Relaxed structures: I4/m XeIF7(112) on Fm-3m ZrO2(110)

1 cell of XeIF7(112) on 4 of ZrO2(110), with [11-1] along [1-10]; the film is strained by −3.1% and −3.3% in the plane and +2.5% along its normal. The learned potential PET-MAD placed the film on the substrate, for up to three pairs of terminations. DFT then relaxed up to 6 Å on each side of the interface, with the rest of the substrate held and the rest of the film rigid, and the same atoms of each slab alone.

The interface (70 F, 10 I, 88 O, 10 Xe and 44 Zr atoms), relaxed in r2SCAN+rVV10:
222
Lattice="7.1852 0 0 0 10.1614 0 0 0 53.76" pbc="T T F"
O 1.797 1.227 7.271
O 5.389 1.227 7.271
O 1.796 3.863 7.271
O 5.388 3.863 7.271
O 1.797 6.308 7.271
O 5.389 6.308 7.271
O 1.796 8.944 7.271
O 5.388 8.944 7.271
Zr 0.001 5.079 7.534
Zr 3.593 5.079 7.534
Zr 0.001 10.16 7.534
Zr 3.593 10.16 7.534
Zr 1.798 2.539 8.925
Zr 5.391 2.539 8.925
Zr 1.798 7.62 8.925
Zr 5.391 7.62 8.925
O 0.001 1.272 9.107
O 3.593 1.272 9.107
O 0.002 3.796 9.106
O 3.594 3.796 9.106
O 0.001 6.353 9.107
O 3.593 6.353 9.107
O 0.002 8.877 9.106
O 3.594 8.877 9.106
O 1.797 1.271 10.901
O 5.39 1.271 10.901
O 1.797 3.819 10.901
O 5.389 3.819 10.901
O 1.797 6.352 10.901
O 5.39 6.352 10.901
O 1.797 8.9 10.901
O 5.389 8.9 10.901
Zr 0 0 10.975
Zr 3.592 0 10.975
Zr 0 5.081 10.975
Zr 3.592 5.081 10.975
O 0 1.27 12.69
O 3.593 1.27 12.69
Zr 1.796 2.54 12.69
Zr 5.389 2.54 12.69
O 0 3.811 12.69
O 3.593 3.811 12.69
O 0 6.351 12.69
O 3.593 6.351 12.69
Zr 1.796 7.621 12.69
Zr 5.389 7.621 12.69
O 0 8.891 12.69
O 3.593 8.891 12.69
Zr 0 0 14.486
Zr 3.593 0 14.486
O 1.796 1.27 14.486
O 5.389 1.27 14.486
O 1.796 3.811 14.486
O 5.389 3.811 14.486
Zr 0 5.081 14.486
Zr 3.593 5.081 14.486
O 1.796 6.351 14.486
O 5.389 6.351 14.486
O 1.796 8.891 14.486
O 5.389 8.891 14.486
O 0 1.27 16.282
O 3.593 1.27 16.282
Zr 1.796 2.54 16.282
Zr 5.389 2.54 16.282
O 0 3.811 16.282
O 3.593 3.811 16.282
O 0 6.351 16.282
O 3.593 6.351 16.282
Zr 1.796 7.621 16.282
Zr 5.389 7.621 16.282
O 0 8.891 16.282
O 3.593 8.891 16.282
Zr 0 0 18.079
Zr 3.593 0 18.079
O 1.796 1.27 18.079
O 5.389 1.27 18.079
O 1.796 3.811 18.079
O 5.389 3.811 18.079
Zr 0 5.081 18.079
Zr 3.593 5.081 18.079
O 1.796 6.351 18.079
O 5.389 6.351 18.079
O 1.796 8.891 18.079
O 5.389 8.891 18.079
O 0 1.27 19.875
O 3.593 1.27 19.875
Zr 1.796 2.54 19.875
Zr 5.389 2.54 19.875
O 0 3.811 19.875
O 3.593 3.811 19.875
O 0 6.351 19.875
O 3.593 6.351 19.875
Zr 1.796 7.621 19.875
Zr 5.389 7.621 19.875
O 0 8.891 19.875
O 3.593 8.891 19.875
Zr 3.589 0.032 21.638
O 1.798 3.993 21.642
Zr 0.002 5.091 21.633
O 1.808 9.075 21.647
Zr 0.001 0.025 21.655
O 1.783 1.451 21.702
O 5.409 1.463 21.683
O 5.386 3.993 21.68
Zr 3.591 5.102 21.651
O 1.8 6.528 21.694
O 5.383 6.538 21.672
O 5.376 9.076 21.677
O 0.012 8.749 23.433
O 3.633 1.128 23.455
O 7.16 1.151 23.508
O 0.019 3.67 23.468
O 3.572 3.667 23.477
O 3.629 6.224 23.487
O 7.149 6.213 23.451
Zr 5.396 7.61 23.541
O 3.573 8.763 23.501
Zr 1.812 2.502 23.593
Zr 5.374 2.517 23.587
Zr 1.783 7.59 23.567
Zr 0.043 5.041 25.123
O 1.872 1.259 25.244
Zr 3.524 5.059 25.195
O 1.765 6.36 25.228
Zr 0.052 10.132 25.186
Zr 3.532 10.084 25.164
O 5.326 1.276 25.334
O 1.784 3.884 25.301
O 5.386 3.966 25.252
O 5.431 6.462 25.321
O 1.764 8.939 25.273
O 5.41 9.011 25.254
F 0.154 0.362 27.13
F 3.649 5.438 27.167
F 7.126 5.425 27.255
F 3.556 9.325 27.279
F 6.378 8.174 27.844
F 3.768 1.698 27.92
F 6.163 2.865 27.856
I 5.628 6.452 28.304
I 5.524 1.261 28.633
Xe 2.109 9.105 28.898
Xe 1.873 3.922 29.313
F 5.261 4.918 29.311
F 7.018 6.543 29.496
F 4.608 7.354 29.583
F 7.103 1.255 29.692
F 4.836 10.103 29.864
F 4.938 2.38 29.958
F 0.805 8.925 30.322
F 2.926 0.569 31.686
F 6.917 3.378 31.763
F 3.12 5.697 31.94
F 0.835 6.538 32.129
F 2.546 3.069 32.239
F 2.616 8.164 32.372
F 6.02 0.814 32.485
I 1.61 1.501 32.72
Xe 5.534 3.994 33.072
Xe 5.49 9.13 33.056
I 2.215 6.584 33.359
F 4.965 7.244 33.634
F 1.217 10.023 33.642
F 1.387 4.919 33.832
F 2.974 1.503 33.967
F 0.768 2.464 34.121
F 0.887 7.566 34.308
F 4.164 4.65 34.429
F 3.273 8.39 35.5
F 6.555 5.593 35.587
F 6.669 0.535 35.768
F 4.481 1.471 35.914
F 6.052 8.237 36.065
F 6.203 3.132 36.243
F 2.478 5.876 36.256
I 5.223 6.573 36.536
Xe 1.924 4.028 36.861
Xe 1.944 9.072 36.871
I 5.824 1.503 37.168
F 1.389 2.163 37.443
F 4.827 4.942 37.451
F 4.997 10 37.641
F 6.583 6.584 37.776
F 4.378 7.544 37.93
F 4.497 2.485 38.117
F 0.589 9.73 38.238
F 6.883 3.31 39.309
F 2.98 0.513 39.396
F 3.094 5.615 39.577
F 0.905 6.551 39.723
F 2.476 3.156 39.874
F 6.087 0.796 40.065
F 2.628 8.213 40.052
I 1.648 1.492 40.345
Xe 5.554 3.991 40.68
Xe 5.534 9.109 40.67
I 2.256 6.586 40.996
F 5 7.255 41.288
F 1.241 10.061 41.326
F 1.371 4.98 41.534
F 3.042 1.525 41.597
F 0.76 2.378 41.796
F 4.217 4.684 42.043
F 0.894 7.52 41.962
F 3.316 8.483 43.122
F 6.159 0.592 43.302
F 6.582 5.651 43.366
F 6.095 8.221 43.836
F 2.482 5.929 43.912
F 6.111 3.1 43.968
F 4.121 1.694 44.169
I 5.213 6.595 44.32
Xe 1.908 9.194 44.42
Xe 1.896 4.062 44.483
I 5.792 1.486 44.958
F 1.316 2.228 45.095
F 4.771 4.989 45.267
F 6.56 6.624 45.612
F 4.261 7.507 45.704
F 0.515 9.861 45.72
F 4.917 10.1 45.665
F 4.978 2.506 46.365

The strained slab of I4/m XeIF7(112) alone (70 F, 10 I and 10 Xe atoms), relaxed in r2SCAN+rVV10:
90
Lattice="7.1852 0 0 0 10.1614 0 0 0 33.6" pbc="T T F"
F 6.405 5.578 7.516
F 3.354 8.402 7.949
F 6.734 0.544 8.01
F 4.447 1.391 8.127
F 6.181 8.134 8.135
F 6.202 3.038 8.403
F 2.498 5.88 8.64
I 5.304 6.562 8.727
Xe 1.914 4.05 9.212
Xe 1.975 9.062 9.246
I 5.802 1.46 9.382
F 4.944 4.962 9.698
F 6.848 6.458 9.743
F 1.349 2.177 9.77
F 4.95 10.005 9.905
F 4.435 2.406 10.32
F 4.7 7.459 10.291
F 0.564 9.758 10.547
F 6.811 3.347 11.647
F 2.951 0.567 11.732
F 3.067 5.695 11.905
F 0.816 6.571 12.103
F 2.492 3.106 12.178
F 5.999 0.833 12.41
F 2.607 8.181 12.357
I 1.603 1.507 12.688
Xe 5.479 4.011 13.02
Xe 5.479 9.135 13.014
I 2.196 6.604 13.334
F 4.947 7.264 13.609
F 1.199 10.044 13.617
F 1.369 4.939 13.807
F 2.955 1.524 13.942
F 0.75 2.484 14.096
F 0.869 7.586 14.283
F 4.146 4.67 14.404
F 3.255 8.411 15.476
F 6.537 5.614 15.562
F 6.651 0.555 15.743
F 4.462 1.491 15.889
F 6.034 8.258 16.04
F 6.185 3.153 16.218
F 2.459 5.897 16.231
I 5.205 6.593 16.511
Xe 1.906 4.048 16.836
Xe 1.926 9.092 16.846
I 5.806 1.523 17.143
F 1.371 2.184 17.418
F 4.809 4.963 17.426
F 4.978 10.02 17.616
F 6.565 6.604 17.751
F 4.359 7.565 17.905
F 4.478 2.506 18.092
F 0.571 9.751 18.213
F 6.864 3.33 19.285
F 2.961 0.533 19.371
F 3.075 5.636 19.552
F 0.887 6.572 19.698
F 2.458 3.177 19.849
F 6.069 0.816 20.04
F 2.609 8.233 20.027
I 1.629 1.513 20.32
Xe 5.515 9.129 20.645
Xe 5.536 4.011 20.655
I 2.238 6.607 20.971
F 4.982 7.275 21.263
F 1.223 10.081 21.301
F 1.352 5 21.509
F 3.024 1.545 21.572
F 0.742 2.399 21.771
F 0.875 7.54 21.937
F 4.199 4.705 22.018
F 3.297 8.503 23.097
F 6.141 0.612 23.277
F 6.564 5.671 23.341
F 6.076 8.241 23.811
F 6.092 3.121 23.944
F 2.464 5.949 23.887
F 4.102 1.714 24.144
I 5.195 6.615 24.295
Xe 1.89 9.214 24.395
Xe 1.878 4.082 24.458
I 5.774 1.506 24.933
F 1.298 2.249 25.07
F 4.753 5.01 25.242
F 6.542 6.644 25.587
F 4.899 10.121 25.64
F 4.242 7.528 25.679
F 0.496 9.882 25.695
F 4.96 2.526 26.34
